Relaxed surfaces of Ta5Ge3B (P63/mcm)

Miller indices refer to the conventional cell with roughly a = 7.7 Å, c = 5.3 Å. A slab's termination, or an adsorbate's site, needn't be the most stable one. Unless it was free, the lattice is the bulk crystal's, which may come from another functional.

A (11-22) slab (10 B, 30 Ge and 50 Ta atoms), relaxed in r2SCAN+rVV10:
90
Lattice="9.3271 0 0 0 13.2821 0 0 0 24.9519" pbc="T T F"
Ge 0.255 0 7.481
Ge 8.849 4.012 7.688
Ge 8.849 9.271 7.688
B 6.484 0 7.86
Ge 3.555 3.949 7.885
Ge 3.555 9.333 7.885
Ta 4.931 1.583 7.973
B 1.64 6.641 8.027
Ta 4.931 11.699 7.973
Ta 1.485 2.281 8.091
Ta 1.485 11.001 8.091
Ta 6.208 4.293 8.156
Ta 6.208 8.989 8.156
Ge 2.864 0 8.314
Ta 3.844 6.641 8.371
Ta 8.835 6.641 8.363
Ta 7.821 1.649 8.786
Ta 7.821 11.633 8.786
Ge 6.352 6.641 9.361
Ta 1.676 5.008 9.653
Ta 1.676 8.274 9.653
Ta 3.161 2.204 10.193
Ge 5.839 2.679 10.195
Ge 5.839 10.604 10.195
Ta 3.161 11.078 10.193
Ta 0.87 0 10.307
Ta 5.599 0 10.293
B 7.873 0 10.346
Ta 7.797 4.473 10.267
Ta 7.797 8.809 10.267
B 3.153 6.641 10.401
Ge 0.492 2.686 10.479
Ge 0.492 10.596 10.479
Ta 4.736 5.025 10.897
Ta 4.736 8.258 10.897
Ge 9.265 6.641 10.996
Ge 3.293 0 11.711
Ta 7.823 1.627 11.964
Ta 7.823 11.655 11.964
Ge 2.628 3.98 12.195
Ge 2.628 9.302 12.195
B 0 0 12.476
Ta 4.664 2.227 12.476
Ta 0 4.403 12.476
Ta 2.359 6.641 12.49
B 4.664 6.641 12.476
Ta 6.968 6.641 12.462
Ta 0 8.879 12.476
Ta 4.664 11.055 12.476
Ge 6.699 3.98 12.757
Ge 6.699 9.302 12.757
Ta 1.505 1.627 12.988
Ta 1.505 11.655 12.988
Ge 6.034 0 13.241
Ge 0.062 6.641 13.956
Ta 4.591 5.025 14.055
Ta 4.591 8.258 14.055
Ge 8.835 2.686 14.473
Ge 8.835 10.596 14.473
B 1.454 0 14.606
Ta 8.457 0 14.645
B 6.174 6.641 14.551
Ta 3.728 0 14.659
Ta 1.531 4.473 14.685
Ta 1.531 8.809 14.685
Ta 6.166 2.204 14.759
Ge 3.488 2.679 14.757
Ge 3.488 10.604 14.757
Ta 6.166 11.078 14.759
Ta 7.651 5.008 15.299
Ta 7.651 8.274 15.299
Ge 2.975 6.641 15.591
Ta 1.506 1.649 16.166
Ta 1.506 11.633 16.166
Ge 6.464 0 16.638
Ta 0.492 6.641 16.589
Ta 5.483 6.641 16.581
Ta 3.119 4.293 16.796
Ta 3.119 8.989 16.796
Ta 7.842 2.281 16.861
B 7.687 6.641 16.925
Ta 7.842 11.001 16.861
Ta 4.396 1.583 16.979
Ta 4.396 11.699 16.979
B 2.843 0 17.092
Ge 5.772 3.949 17.066
Ge 5.772 9.333 17.066
Ge 0.478 4.012 17.264
Ge 0.478 9.271 17.264
Ge 9.072 0 17.471

A (21-31) slab (10 B, 30 Ge and 50 Ta atoms), relaxed in r2SCAN+rVV10 with the first 33 atoms held:
90
Lattice="9.3271 0 0 2.8924 12.7749 0 0 0 25.9029" pbc="T T F"
Ta 10.052 3.708 10.841
B 3.022 3.729 10.854
Ta 5.319 3.75 10.866
Ta 6.06 6.914 10.891
Ge 8.066 9.028 10.958
Ge 4.913 11.573 10.974
Ta 10.708 8.609 11.232
Ta 3.038 1.497 11.396
Ta 6.175 0.714 11.61
Ge 7.82 5.029 11.645
B 4.534 5.594 11.989
Ge 10.575 6.158 12.332
Ta 2.892 10.473 12.367
Ta 6.03 9.69 12.581
Ta 7.686 2.578 12.745
Ge 1.002 2.159 13.019
Ge 7.046 12.389 13.004
Ta 3.007 4.273 13.086
Ta 3.748 7.438 13.111
B 6.045 7.458 13.123
Ta 8.342 7.479 13.136
Ge 5.043 2.527 13.243
Ta 9.082 10.643 13.161
Ge 11.088 12.757 13.227
Ta 4.404 12.338 13.501
Ta 6.06 5.226 13.665
Ta 9.197 4.443 13.88
Ge 10.842 8.758 13.914
B 7.556 9.323 14.258
Ta 3.022 1.427 14.636
Ge 4.27 9.887 14.601
Ta 6.16 0.644 14.85
Ta 10.708 6.307 15.014
Ge 7.385 11.551 7.738
B 10.923 11.273 7.833
Ta 6.114 2.81 8.026
B 12.098 12.555 8.122
Ta 9.238 2.119 8.246
Ge 10.213 4.759 8.305
Ge 4.791 5 8.279
Ge 7.339 7.607 8.353
Ta 4.647 7.573 8.477
Ge 1.99 7.952 8.584
Ta 9.333 9.833 8.683
Ta 5.022 12.69 8.668
Ta 7.027 0.157 8.788
Ta 2.969 3.156 8.802
Ta 7.585 4.922 8.918
Ge 4.553 1.085 9.07
Ta 3.061 10.526 9.22
Ta 6.02 9.759 9.314
B 1.453 1.788 9.739
Ta 9.272 6.725 9.973
Ge 7.567 2.498 10.136
Ta 3.034 5.979 10.241
Ta 7.569 11.592 10.489
Ta 9.298 0.503 10.821
Ge 4.047 8.642 10.789
Ge 10.232 11.215 10.783
Ge 7.155 3.369 15.26
Ge 4.08 5.982 15.301
B 9.031 11.156 15.322
Ta 9.195 1.623 15.414
Ta 6.033 8.017 15.414
Ta 6.745 11.135 15.365
Ta 11.341 11.195 15.367
Ge 1.868 3.706 15.455
Ge 8.046 6.221 15.511
Ta 4.514 3.35 15.742
Ta 9.054 8.91 16.033
Ge 4.525 12.458 16.118
Ta 2.788 8.183 16.283
B 7.701 0.307 16.484
Ta 9.142 4.233 17.027
Ta 6.033 5.133 16.991
Ge 4.513 1.025 17.107
Ta 4.446 10.024 17.319
Ta 2.834 5.18 17.447
Ta 9.046 11.733 17.401
Ta 2.033 2.091 17.474
Ta 6.94 2.164 17.516
Ge 10.08 6.846 17.704
Ta 7.443 7.302 17.816
B 9.163 2.177 17.929
Ge 4.745 7.344 17.915
Ge 7.215 9.889 17.926
Ge 11.119 10.116 17.897
Ta 12.117 12.684 17.973
Ta 5.9 12.112 18.262
Ge 4.5 3.343 18.492

A (31-40) slab (12 B, 36 Ge and 60 Ta atoms), relaxed in r2SCAN+rVV10:
108
Lattice="5.3094 0 0 0 27.649 0 0 0 28.545" pbc="T T F"
Ge 3.982 2.23 7.395
Ta 3.982 27.33 8.113
Ta 1.327 1.476 8.361
Ta 0.006 4.321 8.516
Ta 2.649 4.321 8.516
Ge 1.327 6.658 8.471
Ge 3.982 24.783 8.778
Ge 3.982 9.663 9.234
Ta 1.327 25.867 9.244
B 0.098 0.083 9.675
B 2.556 0.083 9.675
Ta 3.982 6.965 9.693
Ta 3.982 1.858 10.162
Ta 1.327 8.792 10.175
Ge 1.327 3.05 10.434
Ta 2.658 11.688 10.408
Ta 5.306 11.688 10.408
Ge 1.327 14.021 10.394
Ge 3.982 21.051 10.735
Ge 3.982 4.504 10.791
Ta 0.001 23.478 10.768
Ta 2.654 23.478 10.768
Ta 3.982 26.431 10.996
Ta 1.327 5.662 11.069
Ge 3.982 16.948 11.156
Ta 1.327 0.576 11.493
B 2.669 7.483 11.483
B 5.295 7.483 11.483
Ta 3.982 14.337 11.625
Ge 1.327 21.351 11.729
Ge 1.327 25.537 11.83
Ta 3.982 9.298 11.991
Ta 1.327 16.162 12.049
Ta 2.655 19.048 12.128
Ta 5.309 19.048 12.128
Ge 1.327 10.431 12.303
Ge 3.982 0.875 12.634
Ta 0 3.208 12.749
Ta 2.654 3.208 12.749
Ge 3.982 11.927 12.704
Ta 3.982 6.163 12.858
Ge 3.982 24.451 12.869
Ta 1.327 13.06 13.009
Ta 1.327 7.971 13.296
Ta 3.982 21.832 13.348
B 2.674 14.887 13.415
B 5.29 14.887 13.415
Ge 1.327 5.32 13.726
Ta 1.327 23.579 13.704
Ta 0 26.574 13.913
Ta 2.655 26.574 13.913
Ta 3.982 16.698 13.963
Ge 1.327 1.277 14.087
Ge 1.327 17.832 14.133
Ge 3.982 19.388 14.412
Ge 3.982 8.294 14.458
Ta 0 10.646 14.632
Ta 2.655 10.646 14.632
Ta 1.327 20.522 14.582
Ge 3.982 4.251 14.819
Ta 3.982 13.64 14.841
B 0.019 22.332 15.13
B 2.635 22.332 15.13
Ta 3.982 1.6 15.249
Ta 1.327 15.388 15.197
Ta 3.982 24.159 15.536
Ta 1.327 3.407 15.687
Ge 1.327 12.769 15.676
Ta 0 6.363 15.796
Ta 2.655 6.363 15.796
Ge 1.327 25.293 15.841
Ge 1.327 8.695 15.911
Ge 3.982 26.789 16.242
Ta 0.001 18.172 16.417
Ta 2.654 18.172 16.417
Ta 3.982 21.058 16.496
Ta 1.327 0.273 16.554
Ge 3.982 11.683 16.715
Ge 3.982 15.869 16.816
Ta 1.327 22.883 16.92
B 0.014 2.088 17.062
B 2.641 2.088 17.062
Ta 3.982 8.995 17.052
Ge 1.327 20.272 17.389
Ta 3.982 3.909 17.476
Ta 1.327 10.789 17.549
Ge 1.327 5.067 17.754
Ta 2.655 13.741 17.777
Ta 5.309 13.741 17.777
Ge 1.327 16.169 17.81
Ge 3.982 6.521 18.111
Ta 0.004 25.532 18.137
Ta 2.651 25.532 18.137
Ge 3.982 23.198 18.151
Ta 3.982 0.779 18.37
Ta 1.327 7.713 18.383
Ta 1.327 2.606 18.852
B 2.753 9.488 18.87
B 5.211 9.488 18.87
Ta 3.982 11.353 19.301
Ge 1.327 27.557 19.311
Ge 1.327 12.437 19.767
Ta 2.66 5.25 20.029
Ta 5.304 5.25 20.029
Ge 3.982 2.913 20.074
Ta 3.982 8.094 20.184
Ta 1.327 9.89 20.432
Ge 1.327 7.341 21.15

A (10-11) slab (12 B, 36 Ge and 60 Ta atoms), relaxed in r2SCAN+rVV10:
108
Lattice="9.3271 0 0 3.0224 13.9811 0 0 0 27.3867" pbc="T T F"
B 7.822 12.222 7.407
Ta 5.711 11.935 7.821
Ge 5.592 9.277 7.919
Ta 9.975 11.899 7.881
Ge 9.677 9.237 8.02
Ge 9.047 2.386 8.075
Ta 6.424 2.504 8.208
Ta 2.968 9.81 8.268
Ge 3.717 2.505 8.442
Ge 3.167 12.512 8.368
Ta 4.821 0.014 8.731
Ta 1.672 0.707 8.81
Ge 6.417 5.35 8.756
Ta 7.617 7.753 8.793
Ta 1.749 7.084 8.88
B 3.243 5.551 9.306
Ta 7.813 10.835 9.368
Ta 7.87 0.374 9.614
Ta 1.731 3.914 9.665
Ta 4.651 7.34 9.659
B 9.319 12.62 9.751
Ge 9.106 5.751 9.855
Ta 7.777 3.467 10.223
Ta 4.613 10.625 10.186
Ge 6.068 12.845 10.272
Ge 5.779 1.773 10.64
Ta 4.689 4.291 10.564
Ge 2.681 8.818 10.662
Ta 10.942 11.303 10.651
Ta 9.321 8.386 10.801
Ta 3.13 1.436 10.938
Ge 0.497 1.887 10.947
Ge 6.642 8.926 10.927
Ta 2.393 6.304 11.585
B 4.687 6.29 11.643
Ta 6.999 6.303 11.586
Ta 3.828 13.323 11.712
Ta 8.553 13.297 11.705
B 10.862 13.311 11.664
Ge 2.671 3.715 12.244
Ta 9.334 4.213 12.249
Ge 8.811 10.685 12.184
Ta 6.182 11.18 12.326
Ta 7.807 1.364 12.674
Ge 6.697 3.836 12.663
Ta 4.669 8.364 12.654
Ge 3.539 10.843 12.666
Ge 9.435 6.772 12.948
Ta 4.667 2.094 13.037
Ta 10.797 9.105 12.983
Ge 6.299 13.778 13.097
B 6.174 6.984 13.649
B 0.001 0.007 13.738
Ta 1.491 1.74 13.713
Ta 4.684 5.251 13.673
Ta 7.702 8.695 13.665
Ta 10.823 12.277 13.721
Ge 2.898 7.193 14.289
Ge 6.067 0.218 14.439
Ta 1.508 4.897 14.35
Ta 7.727 11.866 14.404
Ge 8.805 3.155 14.724
Ta 7.695 5.627 14.713
Ge 5.658 10.128 14.72
Ta 4.528 12.608 14.733
Ta 6.167 2.777 15.137
Ge 3.504 3.276 15.143
Ta 3.015 9.792 15.061
Ge 9.713 10.287 15.203
B 1.488 0.701 15.744
Ta 5.369 7.649 15.675
B 7.662 7.66 15.723
Ta 9.971 7.675 15.682
Ta 3.782 0.686 15.801
Ta 8.503 0.687 15.801
Ge 5.678 5.103 16.44
Ta 3.045 5.555 16.448
Ge 11.882 12.045 16.459
Ta 9.203 12.585 16.586
Ge 9.723 5.217 16.747
Ta 7.583 9.668 16.736
Ge 6.516 12.154 16.725
Ta 1.486 2.7 16.822
Ge 3.129 8.127 17.115
Ta 7.725 3.523 17.164
Ta 4.584 10.347 17.201
Ge 6.396 1.239 17.532
B 9.206 8.352 17.636
Ta 4.444 3.077 17.722
Ta 4.546 13.631 17.727
Ta 7.632 6.617 17.773
Ta 10.711 10.136 18.019
B 2.932 1.44 18.081
Ta 7.448 13.888 18.507
Ge 9.085 1.64 18.631
Ta 4.503 6.284 18.576
Ta 10.907 13.219 18.594
Ta 10.681 6.976 18.655
Ge 2.458 4.486 18.945
Ge 6.03 8.459 19.018
Ta 6.229 11.162 19.119
Ta 9.078 4.486 19.179
Ge 6.455 4.605 19.312
Ge 8.847 11.734 19.366
Ta 8.549 9.073 19.506
Ge 3.605 11.695 19.468
Ta 3.486 9.037 19.566
B 10.702 8.749 19.98

A (21-32) slab (12 B, 36 Ge and 60 Ta atoms), relaxed in r2SCAN+rVV10:
108
Lattice="9.3271 0 0 3.2824 15.8945 0 0 0 25.2354" pbc="T T F"
Ge 7.759 7.531 7.432
Ge 5.09 4.437 7.491
Ta 7.707 4.698 7.555
Ge 2.496 11.056 7.736
Ta 9.807 12.657 7.735
B 9.281 0.148 7.768
Ge 1.058 4.639 7.789
Ta 9.47 9.5 7.918
Ta 3.117 13.807 7.963
B 1.701 7.915 8.07
Ge 7.54 11.455 8.283
Ta 10.381 15.876 8.315
Ta 2.082 0.132 8.395
Ge 4.868 8.297 8.451
Ta 3.09 3.021 8.589
Ta 9.289 2.243 8.682
Ta 3.083 6.319 8.677
Ta 4.909 10.898 8.675
Ge 4.61 0.852 8.799
Ge 5.453 13.485 9.012
Ta 6.311 6.132 9.218
Ta 8.01 14.11 9.214
Ta 9.447 6.902 9.426
Ta 6.266 2.889 9.492
Ta 2.442 9.168 9.84
Ta 7.12 9.183 9.872
Ge 10.558 13.838 9.866
B 7.782 1.219 9.979
B 9.457 9.157 10.016
Ge 8.317 4.514 10.089
Ta 3.292 15.483 10.342
Ge 4.312 4.691 10.364
Ta 9.431 11.438 10.377
Ta 3.282 12.193 10.359
Ge 1.764 1.645 10.511
Ta 1.66 4.276 10.473
Ta 6.461 15.303 11.028
Ta 4.79 7.285 11.081
Ge 4.687 9.98 11.123
Ge 2.124 6.829 11.185
Ta 6.437 12.041 11.189
Ta 6.227 0.192 11.294
Ge 7.443 7.03 11.493
B 6.264 2.412 11.748
B 7.921 10.345 11.677
Ta 3.993 2.425 11.778
Ta 8.562 2.402 11.751
Ge 8.459 13.656 11.861
Ge 4.472 13.861 12.132
Ta 6.307 4.653 12.179
Ta 9.459 8.678 12.177
Ge 11.247 10.705 12.206
Ta 9.447 5.423 12.334
Ta 11.133 13.389 12.327
Ta 1.606 0.552 12.909
Ta 3.292 8.519 12.901
Ge 1.492 3.237 13.029
Ge 8.267 0.081 13.103
Ta 3.281 5.264 13.059
Ta 6.433 9.289 13.056
Ge 4.28 0.286 13.374
Ta 4.177 11.54 13.484
B 6.476 11.53 13.487
Ta 8.746 11.516 13.457
B 4.818 3.596 13.558
Ge 5.296 6.911 13.743
Ta 6.513 13.749 13.942
Ta 6.302 1.9 14.046
Ge 8.053 3.961 14.112
Ge 10.615 7.112 14.051
Ta 7.95 6.656 14.155
Ta 9.561 14.533 14.208
Ge 10.975 12.296 14.724
Ta 11.079 9.666 14.762
Ta 9.457 1.748 14.876
Ta 3.309 2.503 14.859
Ge 8.427 9.251 14.871
Ta 3.402 14.353 14.893
Ge 4.422 9.428 15.146
B 3.282 4.784 15.219
B 4.958 12.722 15.256
Ge 2.181 0.104 15.37
Ta 5.62 4.759 15.364
Ta 10.298 4.773 15.396
Ta 6.474 11.053 15.743
Ta 3.293 7.039 15.809
Ta 6.429 7.81 16.018
Ta 8.012 15.726 16.021
Ge 7.287 0.457 16.223
Ge 8.129 13.089 16.437
Ta 7.831 3.043 16.56
Ta 9.657 7.623 16.559
Ta 9.65 10.921 16.646
Ta 3.451 11.699 16.553
Ge 7.871 5.644 16.785
Ta 10.657 13.809 16.84
Ta 5.641 13.961 16.92
Ge 5.199 2.487 16.952
B 1.711 6.027 17.166
Ta 0.296 0.135 17.272
Ta 3.269 4.441 17.317
Ge 2.354 9.303 17.447
Ta 2.932 1.285 17.501
Ge 0.917 2.885 17.499
B 3.458 13.793 17.467
Ta 5.032 9.243 17.681
Ge 7.649 9.504 17.744
Ge 4.981 6.41 17.804

A (10-12) slab (10 B, 30 Ge and 50 Ta atoms), relaxed in r2SCAN+rVV10:
90
Lattice="7.6685 0 0 0 14.304 0 0 0 27.2253" pbc="T T F"
Ge 6.349 1.613 7.717
Ge 5.294 8.992 7.722
B 7.457 14.013 8.024
Ge 0.743 6.402 8.133
Ge 3.122 13.612 8.173
Ta 0.017 3.888 8.33
Ta 3.772 11.098 8.31
Ta 1.29 1.164 8.389
Ta 2.888 8.065 8.462
Ta 3.993 1.786 9.011
Ta 5.731 6.695 8.957
Ta 0.02 8.85 9.035
Ta 5.605 13.626 9.029
Ge 6.239 11.116 9.199
Ta 0.938 12.454 9.325
Ge 5.267 4.15 9.353
Ta 2.869 5.304 9.495
B 7.64 0.073 9.836
Ge 2.168 10.096 10.024
B 3.86 7.172 10.122
Ge 1.657 3.026 10.153
Ta 6.752 2.072 10.585
Ta 4.75 9.23 10.603
Ta 7.656 5.111 10.677
Ta 3.802 12.193 10.703
Ta 1.841 0.517 11.18
Ge 4.551 0.496 11.218
Ge 6.903 7.643 11.207
Ta 1.937 7.678 11.278
Ta 3.895 3.068 11.493
Ta 7.624 10.2 11.466
Ta 6.747 13.345 11.768
Ta 4.777 6.131 11.861
Ge 1.521 12.319 12.089
Ge 2.274 5.176 12.169
B 0.013 1.002 12.414
B 3.826 8.143 12.424
Ge 6.156 3.95 12.584
Ge 5.378 11.131 12.552
Ta 0.967 2.993 13.013
Ta 2.872 10.151 12.988
Ta 7.661 6.086 13.236
Ta 3.825 13.238 13.221
Ge 3.095 1.478 13.613
Ta 5.791 1.478 13.613
Ge 0.717 8.63 13.613
Ta 5.693 8.63 13.613
Ta 3.825 4.022 14.005
Ta 7.661 11.174 13.99
Ta 2.872 7.109 14.237
Ta 0.967 14.267 14.213
Ge 6.156 13.311 14.641
Ge 5.378 6.129 14.673
B 0.013 1.954 14.811
B 3.826 9.117 14.801
Ge 1.521 4.941 15.137
Ge 2.274 12.084 15.057
Ta 4.777 11.129 15.365
Ta 6.747 3.915 15.457
Ta 3.895 14.193 15.732
Ta 7.624 7.06 15.759
Ta 1.937 9.582 15.947
Ta 1.841 2.44 16.046
Ge 4.551 2.46 16.007
Ge 6.903 9.617 16.019
Ta 3.802 5.067 16.522
Ta 7.656 12.149 16.548
Ta 6.752 0.884 16.64
Ta 4.75 8.031 16.622
B 3.86 10.088 17.104
Ge 1.657 14.234 17.072
Ge 2.168 7.164 17.201
B 7.64 2.883 17.389
Ta 2.869 11.956 17.73
Ta 0.938 4.806 17.9
Ge 5.267 13.111 17.873
Ge 6.239 6.145 18.026
Ta 3.993 1.17 18.214
Ta 5.605 3.634 18.196
Ta 0.02 8.41 18.19
Ta 5.731 10.566 18.268
Ta 1.29 1.792 18.836
Ta 2.888 9.195 18.763
Ta 3.772 6.163 18.915
Ta 0.017 13.372 18.895
Ge 3.122 3.648 19.053
Ge 0.743 10.858 19.093
B 7.457 3.247 19.201
Ge 6.349 1.343 19.508
Ge 5.294 8.268 19.503

A (10-11) slab (6 B, 18 Ge and 30 Ta atoms), relaxed in r2SCAN+rVV10 with the first 20 atoms held:
54
Lattice="7.6685 0 0 3.8342 8.5026 0 0 0 26.7362" pbc="T T F"
Ge 6.13 1.253 10.992
Ta 0.937 0.439 11.643
Ta 2.897 4.748 11.597
B 3.834 6.845 11.62
Ge 5.373 3.934 12.248
Ta 3.834 1.729 12.311
Ge 6.912 7.674 12.657
Ta 9.628 7.674 12.657
Ta 7.668 5.116 13.002
Ge 1.539 2.911 13.066
B 0 0 13.693
Ta 6.731 2.097 13.716
Ta 4.772 6.406 13.671
Ge 9.964 5.592 14.321
Ta 3.834 3.387 14.385
Ta 1.875 0.829 14.73
Ge 4.591 0.829 14.73
Ge 6.13 4.568 15.139
Ta 7.668 6.774 15.076
Ta 10.565 8.063 15.744
B 3.613 3.661 7.383
Ta 3.011 1.62 7.819
Ta 4.761 5.498 7.839
Ge 5.433 0.597 7.952
Ge 7.034 4.23 8.192
Ta 7.78 6.838 8.171
Ge 5.324 8.001 8.353
Ta 1.982 4.396 8.698
Ta 7.764 1.715 8.865
Ta 4.838 3.117 9.417
Ta 10.562 7.339 9.57
B 3.846 5.217 9.696
Ta 3.775 0.052 10.174
Ge 2.31 2.305 10.249
Ge 8.434 6.033 10.589
Ta 5.735 6.089 10.615
Ta 7.659 3.458 10.902
B 7.661 1.679 15.746
Ta 8.607 3.749 15.782
Ge 5.376 7.272 16.39
Ta 3.816 5.089 16.487
Ge 3.116 2.476 16.715
Ta 5.845 2.506 16.856
Ta 7.656 8.473 17.149
Ge 9.214 6.367 17.506
Ta 0.955 1.252 17.707
Ta 6.726 5.341 17.694
B 7.62 3.303 18.066
Ta 1.944 4.028 18.505
Ge 6.138 0.393 18.58
Ta 4.045 6.771 18.574
Ge 4.646 4.167 18.993
Ta 3.69 1.649 19.136
Ge 6.181 7.99 19.423

A (11-21) slab (8 B, 24 Ge and 40 Ta atoms), relaxed in r2SCAN+rVV10 with the first 26 atoms held:
72
Lattice="9.3271 0 0 -0.13 9.3262 0 0 0 26.5395" pbc="T T F"
Ta 3.038 3.08 11.387
Ge 4.797 1.069 11.659
Ge 1.002 4.812 11.659
Ge 5.043 5.114 11.966
B 1.511 1.532 12.13
Ta 7.686 4.641 12.13
Ta 4.534 7.75 12.13
Ge 7.176 7.277 12.294
Ge 7.552 1.996 12.6
Ge 1.891 7.579 12.6
Ta 9.182 9.311 12.873
Ta 3.038 0.768 13.667
Ta 0.725 3.048 13.667
B 3.022 3.065 13.684
Ta 5.319 3.082 13.701
Ta 3.007 5.362 13.701
Ta 9.197 6.174 13.684
Ta 6.045 9.282 13.684
Ta 6.06 6.145 14.495
Ge 7.82 4.133 14.768
Ge 4.024 7.876 14.768
Ge 8.066 8.179 15.074
Ta 7.686 1.488 15.238
B 4.534 4.597 15.238
Ta 1.381 7.706 15.238
Ge 1.002 1.016 15.402
B 6.147 6.234 7.061
Ta 9.04 3.095 7.696
Ta 8.306 6.189 7.684
Ta 6.073 8.391 7.684
Ta 2.969 9.082 7.696
Ta 6.328 4.124 7.791
Ta 4.035 6.385 7.791
Ge 7.057 1.517 7.884
Ge 1.418 7.078 7.884
Ta 0.041 0.041 8.432
Ge 2.001 2.029 8.404
Ta 4.658 1.517 8.987
Ta 1.452 4.679 8.987
B 7.681 7.789 9.048
Ge 4.059 4.116 9.051
Ge 8.226 4.553 9.631
Ge 4.438 8.289 9.631
Ta 6.162 6.248 9.815
Ta 6.22 3.061 10.49
Ta 2.974 6.262 10.49
B 0.028 0.029 10.607
Ta 7.071 0.034 10.572
Ta 2.317 0.076 10.588
Ta 0.044 2.318 10.588
Ta -0.065 7.071 10.572
Ge 5.016 1.303 15.716
Ge 1.233 5.033 15.716
Ta 3.01 3.052 16.029
B 6.017 6.102 16.67
Ta 8.318 6.121 16.745
Ta 6.004 8.402 16.745
Ta 6.072 3.769 16.77
Ta 3.684 6.124 16.77
Ta 9.156 2.99 16.881
Ta 2.862 9.197 16.881
Ta 8.986 9.112 17.397
Ge 7.119 1.495 17.982
Ge 1.395 7.139 17.982
Ta 4.462 1.55 18.3
Ge 1.765 1.79 18.318
Ta 1.488 4.483 18.3
B 7.578 7.684 18.311
Ge 4.122 4.18 18.562
Ta 6.088 6.173 18.784
Ge 8.159 4.524 18.93
Ge 4.41 8.221 18.93
